Relaxed structures: Pm-3m PrB6(111) on P4/nmm InBi(001)

5 cells of PrB6(111) on 6 of InBi(001), with [1-21] along [100]; the film is strained by −0.1% and −3.9% in the plane and +1.5% along its normal. The learned potential PET-MAD placed the film on the substrate, for up to three pairs of terminations. DFT then relaxed up to 6 Å on each side of the interface, with the rest of the substrate held and the rest of the film rigid, and the same atoms of each slab alone.

The interface (150 B, 36 Bi, 36 In and 25 Pr atoms), relaxed in r2SCAN+rVV10:
247
Lattice="-9.7347 0 0 -4.8673 -14.602 0 0 0 40.32" pbc="T T F"
Bi -9.722 -12.161 6.701
Bi -4.854 -12.161 6.701
Bi -9.722 -7.294 6.701
Bi -4.854 -7.294 6.701
Bi -9.721 -2.426 6.701
Bi -4.854 -2.426 6.701
In -9.732 -14.597 8.49
In -4.865 -14.597 8.49
In -12.155 -12.165 8.487
In -7.288 -12.165 8.487
In -9.732 -9.73 8.49
In -4.865 -9.73 8.49
In -12.155 -7.297 8.487
In -7.288 -7.297 8.487
In -9.732 -4.862 8.49
In -4.865 -4.862 8.49
In -7.288 -2.43 8.487
In -2.421 -2.43 8.487
Bi -12.169 -14.598 10.373
Bi -7.302 -14.598 10.373
Bi -12.169 -9.731 10.373
Bi -7.302 -9.731 10.373
Bi -7.302 -4.864 10.373
Bi -2.435 -4.864 10.373
Bi -9.735 -12.168 11.697
Bi -4.867 -12.168 11.697
Bi -9.735 -7.301 11.697
Bi -4.867 -7.301 11.697
Bi -9.735 -2.434 11.697
Bi -4.867 -2.434 11.697
In -12.168 -12.168 13.594
In -7.301 -12.168 13.594
In -9.735 -9.735 13.594
In -4.867 -9.735 13.594
In -7.301 -7.301 13.594
In -2.434 -7.301 13.594
In -9.735 -4.867 13.594
In -4.867 -4.867 13.594
In -7.301 -2.434 13.594
In -2.434 -2.434 13.594
In -4.867 0 13.594
In 0 0 13.594
Bi -12.168 -9.735 15.491
Bi -7.301 -9.735 15.491
Bi -7.301 -4.867 15.491
Bi -2.434 -4.867 15.491
Bi -7.301 0 15.491
Bi -2.434 0 15.491
Bi -4.885 -12.199 16.816
Bi -4.8 -7.309 16.77
Bi -4.87 -2.41 16.803
Bi -9.762 -12.181 16.875
Bi -9.795 -7.314 16.886
Bi -9.771 -2.431 16.881
In -7.277 -7.297 18.575
In -7.32 -12.112 18.717
In -4.882 -9.738 18.685
In -9.922 -4.865 18.75
In -4.893 -4.872 18.675
In -7.313 -2.482 18.691
In -4.939 -0.02 18.748
In -4.961 -14.59 18.756
In -12.228 -12.233 18.774
In -9.9 -9.75 18.76
In -2.498 -2.367 18.791
In -2.499 -7.306 18.86
Bi -7.386 -9.65 20.432
Bi -7.403 -4.937 20.413
Bi -7.389 -14.506 20.599
Bi -7.384 -0.092 20.565
Bi -12.261 -9.79 20.663
Bi -2.543 -4.815 20.66
B -6.229 -13.224 23.124
B -11.115 -10.313 23.074
B -11.118 -4.476 23.067
B -4.832 -2.373 23.145
B -6.225 -1.565 23.136
B -4.818 -14.024 23.175
B -4.835 -12.413 23.151
B -9.707 -11.128 23.152
B -9.688 -9.52 23.18
B -4.819 -8.197 23.152
B -6.215 -7.392 23.154
B -4.82 -6.585 23.155
B -9.691 -5.269 23.172
B -9.706 -3.661 23.161
B -4.819 -0.76 23.176
Pr -11.825 -13.238 23.574
Pr -6.954 -10.314 23.591
Pr -11.834 -7.39 23.551
Pr -6.953 -4.466 23.595
Pr -2.091 -1.541 23.563
B -9.062 -14.109 24.013
B -7.579 -13.23 24.02
B -9.072 -12.368 23.997
B -4.197 -11.175 24
B -12.437 -10.311 24.028
B -4.189 -9.443 24.001
B -9.066 -8.266 24.012
B -7.578 -7.391 24.019
B -9.065 -6.52 24.006
B -4.191 -5.341 24.006
B -2.701 -4.473 24.029
B -4.191 -3.61 23.995
B -9.075 -2.419 24.004
B -7.58 -1.554 24.019
B -9.06 -0.676 24.008
B -8.081 -14.105 25.473
B -9.58 -13.23 25.456
B -8.083 -12.353 25.468
B -12.947 -11.19 25.466
B -4.708 -10.308 25.456
B -3.213 -9.432 25.47
B -8.081 -8.264 25.474
B -9.582 -7.389 25.454
B -8.082 -6.515 25.473
B -3.212 -5.348 25.47
B -4.707 -4.469 25.456
B -3.212 -3.59 25.467
B -8.083 -2.427 25.469
B -9.581 -1.548 25.455
B -8.082 -0.675 25.474
Pr -5.348 -13.232 25.958
Pr -10.211 -10.313 25.953
Pr -5.349 -7.391 25.959
Pr -10.21 -4.47 25.955
Pr -5.349 -1.551 25.958
B -12.349 -14.108 26.486
B -10.848 -13.23 26.498
B -12.349 -12.354 26.487
B -7.483 -11.187 26.487
B -5.979 -10.309 26.499
B -7.48 -9.432 26.488
B -12.35 -8.267 26.487
B -10.849 -7.389 26.495
B -2.614 -6.513 26.487
B -7.482 -5.346 26.488
B -5.978 -4.468 26.499
B -7.481 -3.592 26.488
B -2.616 -2.425 26.487
B -1.114 -1.547 26.497
B -2.614 -0.671 26.486
B -11.359 -14.107 27.926
B -12.857 -13.23 27.917
B -11.359 -12.355 27.928
B -6.492 -11.187 27.927
B -7.988 -10.31 27.919
B -6.491 -9.434 27.928
B -11.358 -8.265 27.925
B -3.123 -7.389 27.916
B -11.358 -6.514 27.927
B -6.492 -5.345 27.927
B -7.988 -4.469 27.919
B -6.491 -3.593 27.928
B -1.625 -2.425 27.926
B -3.122 -1.549 27.917
B -1.624 -0.673 27.927
Pr -8.625 -13.228 28.416
Pr -3.758 -10.308 28.416
Pr -8.625 -7.387 28.416
Pr -3.758 -4.467 28.416
Pr -8.625 -1.547 28.416
B -5.883 -14.105 28.935
B -14.136 -13.229 28.946
B -5.884 -12.355 28.935
B -10.75 -11.185 28.935
B -9.268 -10.309 28.946
B -10.752 -9.435 28.935
B -5.883 -8.264 28.935
B -4.401 -7.389 28.946
B -5.884 -6.514 28.935
B -10.75 -5.344 28.935
B -9.268 -4.468 28.946
B -10.752 -3.594 28.935
B -5.883 -2.424 28.935
B -4.401 -1.548 28.946
B -5.884 -0.674 28.935
B -4.898 -14.104 30.383
B -6.387 -13.226 30.376
B -4.898 -12.35 30.383
B -9.765 -11.184 30.383
B -11.254 -10.306 30.376
B -9.766 -9.43 30.383
B -4.898 -8.263 30.383
B -6.387 -7.385 30.376
B -4.898 -6.509 30.383
B -9.765 -5.343 30.383
B -1.52 -4.465 30.376
B -9.766 -3.589 30.383
B -4.898 -2.422 30.383
B -6.387 -1.545 30.376
B -4.898 -0.669 30.383
Pr -11.881 -13.231 30.857
Pr -7.014 -10.311 30.857
Pr -11.881 -7.39 30.857
Pr -7.014 -4.47 30.857
Pr -2.147 -1.55 30.857
B -9.143 -14.094 31.379
B -7.672 -13.227 31.392
B -9.145 -12.36 31.382
B -4.276 -11.173 31.379
B -12.54 -10.306 31.392
B -4.278 -9.439 31.382
B -9.143 -8.253 31.379
B -7.673 -7.386 31.392
B -9.145 -6.519 31.382
B -4.276 -5.332 31.379
B -2.805 -4.465 31.392
B -4.278 -3.598 31.382
B -9.143 -2.412 31.379
B -7.672 -1.545 31.392
B -9.145 -0.678 31.382
B -8.176 -14.083 32.866
B -9.635 -13.228 32.853
B -8.18 -12.371 32.87
B -13.043 -11.163 32.866
B -4.768 -10.308 32.853
B -3.313 -9.45 32.87
B -8.176 -8.242 32.866
B -9.635 -7.387 32.853
B -8.18 -6.53 32.87
B -3.309 -5.322 32.866
B -4.768 -4.467 32.853
B -3.313 -3.61 32.87
B -8.176 -2.402 32.866
B -9.635 -1.546 32.853
B -8.18 -0.689 32.87
Pr -5.424 -13.227 33.226
Pr -10.291 -10.306 33.226
Pr -5.424 -7.386 33.226
Pr -10.291 -4.465 33.226
Pr -5.424 -1.545 33.226
B -12.396 -14.03 33.654
B -11.018 -13.231 33.656
B -12.394 -12.424 33.65
B -7.529 -11.11 33.654
B -6.151 -10.311 33.656
B -7.527 -9.503 33.65
B -12.396 -8.19 33.654
B -11.018 -7.39 33.656
B -2.659 -6.583 33.65
B -7.529 -5.269 33.654
B -6.151 -4.47 33.656
B -7.527 -3.662 33.65
B -2.662 -2.349 33.654
B -1.283 -1.55 33.656
B -2.659 -0.742 33.65

The strained slab of Pm-3m PrB6(111) alone (150 B and 25 Pr atoms), relaxed in r2SCAN+rVV10:
175
Lattice="-9.7347 0 0 -4.8673 -14.602 0 0 0 24" pbc="T T F"
B -4.854 -14.044 6.725
B -6.243 -13.24 6.722
B -4.854 -12.431 6.737
B -9.721 -11.123 6.725
B -11.11 -10.32 6.722
B -9.721 -9.51 6.737
B -4.854 -8.203 6.725
B -6.243 -7.399 6.722
B -4.854 -6.59 6.737
B -9.721 -5.282 6.725
B -11.11 -4.479 6.722
B -9.721 -3.669 6.737
B -4.853 -2.362 6.725
B -6.243 -1.558 6.722
B -4.854 -0.749 6.737
Pr -11.845 -13.228 7.258
Pr -6.978 -10.308 7.258
Pr -11.845 -7.387 7.258
Pr -6.978 -4.467 7.258
Pr -2.111 -1.546 7.258
B -9.088 -14.105 7.581
B -7.598 -13.235 7.591
B -9.083 -12.367 7.569
B -4.22 -11.185 7.581
B -12.466 -10.315 7.591
B -4.216 -9.447 7.569
B -9.088 -8.265 7.581
B -7.598 -7.394 7.591
B -9.084 -6.527 7.569
B -4.22 -5.344 7.581
B -2.731 -4.474 7.591
B -4.216 -3.606 7.569
B -9.087 -2.424 7.581
B -7.598 -1.554 7.591
B -9.083 -0.686 7.569
B -8.104 -14.107 9.044
B -9.599 -13.228 9.03
B -8.104 -12.351 9.04
B -12.972 -11.187 9.044
B -4.732 -10.308 9.03
B -3.237 -9.431 9.04
B -8.104 -8.266 9.044
B -9.6 -7.388 9.03
B -8.104 -6.511 9.04
B -3.237 -5.346 9.044
B -4.732 -4.467 9.03
B -3.237 -3.59 9.04
B -8.104 -2.426 9.044
B -9.599 -1.547 9.03
B -8.104 -0.67 9.04
Pr -5.376 -13.231 9.548
Pr -10.243 -10.311 9.548
Pr -5.376 -7.391 9.548
Pr -10.243 -4.47 9.548
Pr -5.376 -1.55 9.548
B -12.374 -14.109 10.06
B -10.865 -13.228 10.072
B -12.373 -12.348 10.064
B -7.507 -11.189 10.06
B -5.998 -10.308 10.072
B -7.506 -9.427 10.064
B -12.374 -8.268 10.06
B -10.865 -7.387 10.072
B -2.639 -6.507 10.064
B -7.507 -5.348 10.06
B -5.998 -4.467 10.072
B -7.506 -3.587 10.064
B -2.639 -2.428 10.06
B -1.13 -1.547 10.072
B -2.639 -0.666 10.064
B -11.379 -14.106 11.497
B -12.878 -13.23 11.488
B -11.378 -12.353 11.498
B -6.511 -11.186 11.497
B -8.011 -10.31 11.488
B -6.511 -9.432 11.498
B -11.379 -8.265 11.497
B -3.143 -7.389 11.488
B -11.378 -6.512 11.498
B -6.511 -5.345 11.497
B -8.011 -4.469 11.488
B -6.511 -3.592 11.498
B -1.644 -2.425 11.497
B -3.144 -1.548 11.488
B -1.643 -0.671 11.498
Pr -8.644 -13.228 11.988
Pr -3.777 -10.307 11.988
Pr -8.644 -7.387 11.988
Pr -3.777 -4.467 11.988
Pr -8.644 -1.546 11.988
B -5.902 -14.105 12.506
B -4.42 -13.229 12.517
B -5.903 -12.355 12.507
B -10.769 -11.184 12.506
B -9.287 -10.309 12.517
B -10.771 -9.434 12.507
B -5.902 -8.264 12.506
B -4.42 -7.388 12.517
B -5.903 -6.514 12.507
B -10.769 -5.344 12.506
B -9.287 -4.468 12.517
B -10.771 -3.594 12.507
B -5.902 -2.423 12.506
B -4.42 -1.547 12.517
B -5.903 -0.673 12.507
B -6.406 -13.226 13.947
B -11.273 -10.305 13.947
B -6.406 -7.385 13.947
B -1.539 -4.465 13.947
B -6.406 -1.544 13.947
B -4.917 -14.104 13.955
B -4.917 -12.35 13.955
B -9.784 -11.183 13.955
B -9.785 -9.43 13.955
B -4.917 -8.263 13.955
B -4.917 -6.509 13.955
B -9.784 -5.342 13.955
B -9.785 -3.589 13.955
B -4.917 -2.422 13.955
B -4.917 -0.668 13.955
Pr -11.9 -13.231 14.428
Pr -7.033 -10.311 14.428
Pr -11.9 -7.39 14.428
Pr -7.033 -4.47 14.428
Pr -2.166 -1.549 14.428
B -9.162 -14.093 14.951
B -7.692 -13.226 14.964
B -9.164 -12.359 14.954
B -4.295 -11.173 14.951
B -12.559 -10.306 14.964
B -4.297 -9.439 14.954
B -9.162 -8.253 14.951
B -7.692 -7.386 14.964
B -9.164 -6.519 14.954
B -4.295 -5.332 14.951
B -2.824 -4.465 14.964
B -4.297 -3.598 14.954
B -9.162 -2.412 14.951
B -7.692 -1.545 14.964
B -9.164 -0.678 14.954
B -8.195 -14.083 16.438
B -9.654 -13.228 16.425
B -8.199 -12.371 16.442
B -13.062 -11.163 16.438
B -4.787 -10.307 16.425
B -3.332 -9.45 16.442
B -8.195 -8.242 16.438
B -9.654 -7.387 16.425
B -8.199 -6.53 16.442
B -3.328 -5.322 16.438
B -4.787 -4.466 16.425
B -3.332 -3.609 16.442
B -8.195 -2.401 16.438
B -9.654 -1.546 16.425
B -8.199 -0.689 16.442
Pr -5.443 -13.226 16.797
Pr -10.311 -10.306 16.797
Pr -5.443 -7.386 16.797
Pr -10.311 -4.465 16.797
Pr -5.443 -1.545 16.797
B -12.415 -14.03 17.226
B -11.037 -13.231 17.228
B -12.413 -12.423 17.222
B -7.548 -11.11 17.226
B -6.17 -10.31 17.228
B -7.546 -9.503 17.222
B -12.415 -8.189 17.226
B -11.037 -7.39 17.228
B -2.678 -6.582 17.222
B -7.548 -5.269 17.226
B -6.17 -4.47 17.228
B -7.546 -3.662 17.222
B -2.681 -2.349 17.226
B -1.302 -1.549 17.228
B -2.678 -0.742 17.222
